Relaxed structures: Pca21 PtGeSe(010) on F-43m TiCoSb(110)

2 cells of PtGeSe(010) on 3 of TiCoSb(110), with [001] along [001]; the film is strained by +2.6% and −2.8% in the plane and +0.3% along its normal. The learned potential PET-MAD placed the film on the substrate, for up to three pairs of terminations. DFT then relaxed up to 6 Å on each side of the interface, with the rest of the substrate held and the rest of the film rigid, and the same atoms of each slab alone.

The interface (33 Co, 32 Ge, 32 Pt, 33 Sb, 32 Se and 33 Ti atoms), relaxed in r2SCAN+rVV10:
195
Lattice="0 5.8395 0 -12.3875 0 0 0 0 60.48" pbc="T T F"
Sb -8.262 2.806 7.44
Sb -4.133 2.806 7.44
Sb -0.004 2.806 7.44
Co -10.327 4.296 7.787
Co -6.198 4.296 7.787
Co -2.069 4.296 7.787
Ti -8.26 5.751 7.753
Ti -4.13 5.751 7.753
Ti -0.001 5.751 7.753
Ti -10.322 2.919 9.598
Ti -6.192 2.919 9.598
Ti -2.063 2.919 9.598
Co -8.261 1.406 9.668
Co -4.132 1.406 9.668
Co -0.003 1.406 9.668
Sb -10.325 5.836 9.714
Sb -6.196 5.836 9.714
Sb -2.067 5.836 9.714
Sb -8.26 2.91 11.705
Sb -4.131 2.91 11.705
Sb -0.002 2.91 11.705
Ti -12.386 5.83 11.745
Ti -8.257 5.83 11.745
Ti -4.128 5.83 11.745
Co -10.325 4.369 11.757
Co -6.196 4.369 11.757
Co -2.066 4.369 11.757
Sb -10.323 0 13.781
Sb -6.194 0 13.781
Sb -2.065 0 13.781
Co -8.258 1.46 13.781
Co -4.129 1.46 13.781
Co 0 1.46 13.781
Ti -10.323 2.92 13.781
Ti -6.194 2.92 13.781
Ti -2.065 2.92 13.781
Ti -8.258 0 15.846
Ti -4.129 0 15.846
Ti 0 0 15.846
Sb -8.258 2.92 15.846
Sb -4.129 2.92 15.846
Sb 0 2.92 15.846
Co -10.323 4.38 15.846
Co -6.194 4.38 15.846
Co -2.065 4.38 15.846
Sb -10.323 0 17.91
Sb -6.194 0 17.91
Sb -2.065 0 17.91
Co -8.258 1.46 17.91
Co -4.129 1.46 17.91
Co 0 1.46 17.91
Ti -10.323 2.92 17.91
Ti -6.194 2.92 17.91
Ti -2.065 2.92 17.91
Ti -8.258 0 19.975
Ti -4.129 0 19.975
Ti 0 0 19.975
Sb -8.258 2.92 19.975
Sb -4.129 2.92 19.975
Sb 0 2.92 19.975
Co -10.323 4.38 19.975
Co -6.194 4.38 19.975
Co -2.065 4.38 19.975
Sb -10.323 0 22.039
Sb -6.194 0 22.039
Sb -2.065 0 22.039
Co -8.258 1.46 22.039
Co -4.129 1.46 22.039
Co 0 1.46 22.039
Ti -10.323 2.92 22.039
Ti -6.194 2.92 22.039
Ti -2.065 2.92 22.039
Sb -12.367 2.91 24.113
Sb -8.294 2.915 24.093
Sb -4.128 2.922 24.081
Co -10.329 4.397 24.127
Co -6.212 4.362 24.081
Co -2.051 4.378 24.106
Ti -12.383 5.832 24.124
Ti -8.278 5.836 24.102
Ti -4.12 5.834 24.09
Sb -6.213 0.01 26.117
Co -4.143 1.429 26.117
Ti -6.255 2.917 26.083
Ti -2.047 2.905 26.122
Sb -10.314 0.016 26.22
Sb -2.063 0.003 26.196
Co -8.261 1.446 26.167
Co -12.378 1.462 26.213
Ti -10.313 2.938 26.237
Sb -4.23 3.002 27.954
Sb -8.135 2.857 28.226
Sb -0.07 3.008 28.211
Co -10.306 4.426 28.243
Co -2.167 4.367 28.162
Co -6.196 4.491 28.162
Ti -8.152 5.793 28.335
Ti -4.242 5.8 28.263
Ti -12.348 0.075 28.359
Se -10.895 1.459 30.265
Se -4.484 1.554 30.293
Se -2.866 4.572 30.338
Se -9.386 4.458 30.392
Pt -8.433 2.165 30.934
Pt -5.448 5.123 30.881
Pt -2.153 2.266 31.116
Pt -11.628 5.126 31.139
Ge -6.172 2.934 31.639
Ge -7.662 5.823 31.655
Ge -1.46 0.05 31.79
Ge -12.29 2.897 31.778
Ge -9.179 2.87 33.241
Ge -4.617 5.821 33.184
Ge -10.754 0.007 33.326
Ge -3.028 2.947 33.307
Pt -5.301 2.229 33.901
Pt -8.471 5.123 33.923
Pt -11.465 2.229 33.982
Pt -2.321 5.178 33.968
Se -7.69 1.573 34.697
Se -1.516 1.612 34.722
Se -12.278 4.524 34.73
Se -6.073 4.514 34.692
Se -10.803 1.6 36.356
Se -4.609 1.6 36.356
Se -9.169 4.522 36.356
Se -2.975 4.522 36.356
Pt -8.387 2.221 37.119
Pt -2.194 2.221 37.119
Pt -11.596 5.147 37.114
Pt -5.402 5.147 37.114
Ge -12.29 2.911 37.827
Ge -6.096 2.911 37.827
Ge -7.695 5.82 37.829
Ge -1.502 5.82 37.829
Ge -9.194 2.911 39.343
Ge -3 2.911 39.343
Ge -10.79 5.823 39.339
Ge -4.596 5.823 39.339
Pt -11.485 2.219 40.052
Pt -5.292 2.219 40.052
Pt -8.498 5.147 40.054
Pt -2.304 5.147 40.054
Se -7.708 1.598 40.812
Se -1.514 1.598 40.812
Se -12.267 4.521 40.811
Se -6.073 4.521 40.811
Se -10.803 1.6 42.466
Se -4.609 1.6 42.466
Se -9.169 4.522 42.466
Se -2.975 4.522 42.466
Pt -8.387 2.221 43.228
Pt -2.194 2.221 43.228
Pt -11.596 5.147 43.223
Pt -5.402 5.147 43.223
Ge -12.29 2.911 43.937
Ge -6.096 2.911 43.937
Ge -7.695 5.82 43.938
Ge -1.502 5.82 43.938
Ge -10.79 5.823 45.449
Ge -4.596 5.823 45.449
Ge -9.194 2.911 45.452
Ge -3 2.911 45.452
Pt -11.485 2.219 46.161
Pt -5.292 2.219 46.161
Pt -8.498 5.147 46.163
Pt -2.304 5.147 46.163
Se -7.708 1.598 46.921
Se -1.514 1.598 46.921
Se -12.267 4.521 46.92
Se -6.073 4.521 46.92
Se -10.79 1.612 48.585
Se -4.596 1.612 48.585
Se -9.189 4.532 48.586
Se -2.995 4.532 48.586
Pt -8.398 2.256 49.339
Pt -2.205 2.256 49.339
Pt -11.578 5.175 49.336
Pt -5.384 5.175 49.336
Ge -7.671 0.033 49.996
Ge -1.477 0.033 49.996
Ge -12.306 2.953 50
Ge -6.112 2.953 50
Ge -10.793 0.019 51.626
Ge -4.6 0.019 51.626
Ge -9.181 2.938 51.628
Ge -2.987 2.938 51.628
Pt -11.54 2.288 52.179
Pt -5.346 2.288 52.179
Pt -8.435 5.209 52.177
Pt -2.241 5.209 52.177
Se -7.707 1.618 53.06
Se -1.513 1.618 53.06
Se -12.273 4.54 53.057
Se -6.079 4.54 53.057

The strained slab of Pca21 PtGeSe(010) alone (32 Ge, 32 Pt and 32 Se atoms), relaxed in r2SCAN+rVV10:
96
Lattice="0 5.8395 0 -12.3875 0 0 0 0 36" pbc="T T F"
Se -10.841 1.526 6.557
Se -4.647 1.526 6.557
Se -9.197 4.446 6.558
Se -3.003 4.446 6.558
Pt -8.47 2.218 7.457
Pt -2.276 2.218 7.457
Pt -11.568 5.138 7.457
Pt -5.375 5.138 7.457
Ge -12.301 2.868 8.007
Ge -6.107 2.868 8.007
Ge -7.737 5.788 8.006
Ge -1.543 5.788 8.006
Ge -9.25 2.912 9.633
Ge -3.056 2.912 9.633
Ge -10.788 5.833 9.633
Ge -4.594 5.833 9.633
Pt -11.531 2.204 10.284
Pt -5.337 2.204 10.284
Pt -8.508 5.123 10.283
Pt -2.314 5.123 10.283
Se -7.733 1.568 11.047
Se -1.54 1.568 11.047
Se -12.307 4.488 11.044
Se -6.113 4.488 11.044
Se -10.835 1.548 12.717
Se -4.642 1.548 12.717
Se -9.201 4.471 12.716
Se -3.008 4.471 12.716
Pt -8.42 2.169 13.479
Pt -2.226 2.169 13.479
Pt -11.628 5.096 13.474
Pt -5.435 5.096 13.474
Ge -12.323 2.86 14.188
Ge -6.129 2.86 14.188
Ge -7.728 5.768 14.189
Ge -1.534 5.768 14.189
Ge -9.227 2.86 15.703
Ge -3.033 2.86 15.703
Ge -10.823 5.772 15.699
Ge -4.629 5.772 15.699
Pt -11.518 2.168 16.412
Pt -5.324 2.168 16.412
Pt -8.531 5.096 16.414
Pt -2.337 5.096 16.414
Se -7.74 1.547 17.172
Se -1.546 1.547 17.172
Se -12.3 4.469 17.171
Se -6.106 4.469 17.171
Se -10.835 1.548 18.826
Se -4.642 1.548 18.826
Se -9.201 4.471 18.826
Se -3.008 4.471 18.826
Pt -8.42 2.169 19.588
Pt -2.226 2.169 19.588
Pt -11.628 5.096 19.583
Pt -5.435 5.096 19.583
Ge -12.323 2.86 20.297
Ge -6.129 2.86 20.297
Ge -7.728 5.768 20.298
Ge -1.534 5.768 20.298
Ge -9.227 2.86 21.812
Ge -3.033 2.86 21.812
Ge -10.823 5.772 21.809
Ge -4.629 5.772 21.809
Pt -11.518 2.168 22.521
Pt -5.324 2.168 22.521
Pt -8.531 5.096 22.523
Pt -2.337 5.096 22.523
Se -7.74 1.547 23.281
Se -1.546 1.547 23.281
Se -12.3 4.469 23.28
Se -6.106 4.469 23.28
Se -10.822 1.561 24.945
Se -4.629 1.561 24.945
Se -9.221 4.481 24.946
Se -3.027 4.481 24.946
Pt -8.431 2.205 25.699
Pt -2.237 2.205 25.699
Pt -11.61 5.124 25.696
Pt -5.416 5.124 25.696
Ge -12.338 2.902 26.36
Ge -6.144 2.902 26.36
Ge -7.703 5.821 26.357
Ge -1.51 5.821 26.357
Ge -9.213 2.887 27.988
Ge -3.019 2.887 27.988
Ge -10.826 5.807 27.986
Ge -4.632 5.807 27.986
Pt -11.572 2.236 28.539
Pt -5.378 2.236 28.539
Pt -8.467 5.157 28.537
Pt -2.274 5.157 28.537
Se -7.74 1.567 29.42
Se -1.546 1.567 29.42
Se -12.306 4.488 29.417
Se -6.112 4.488 29.417
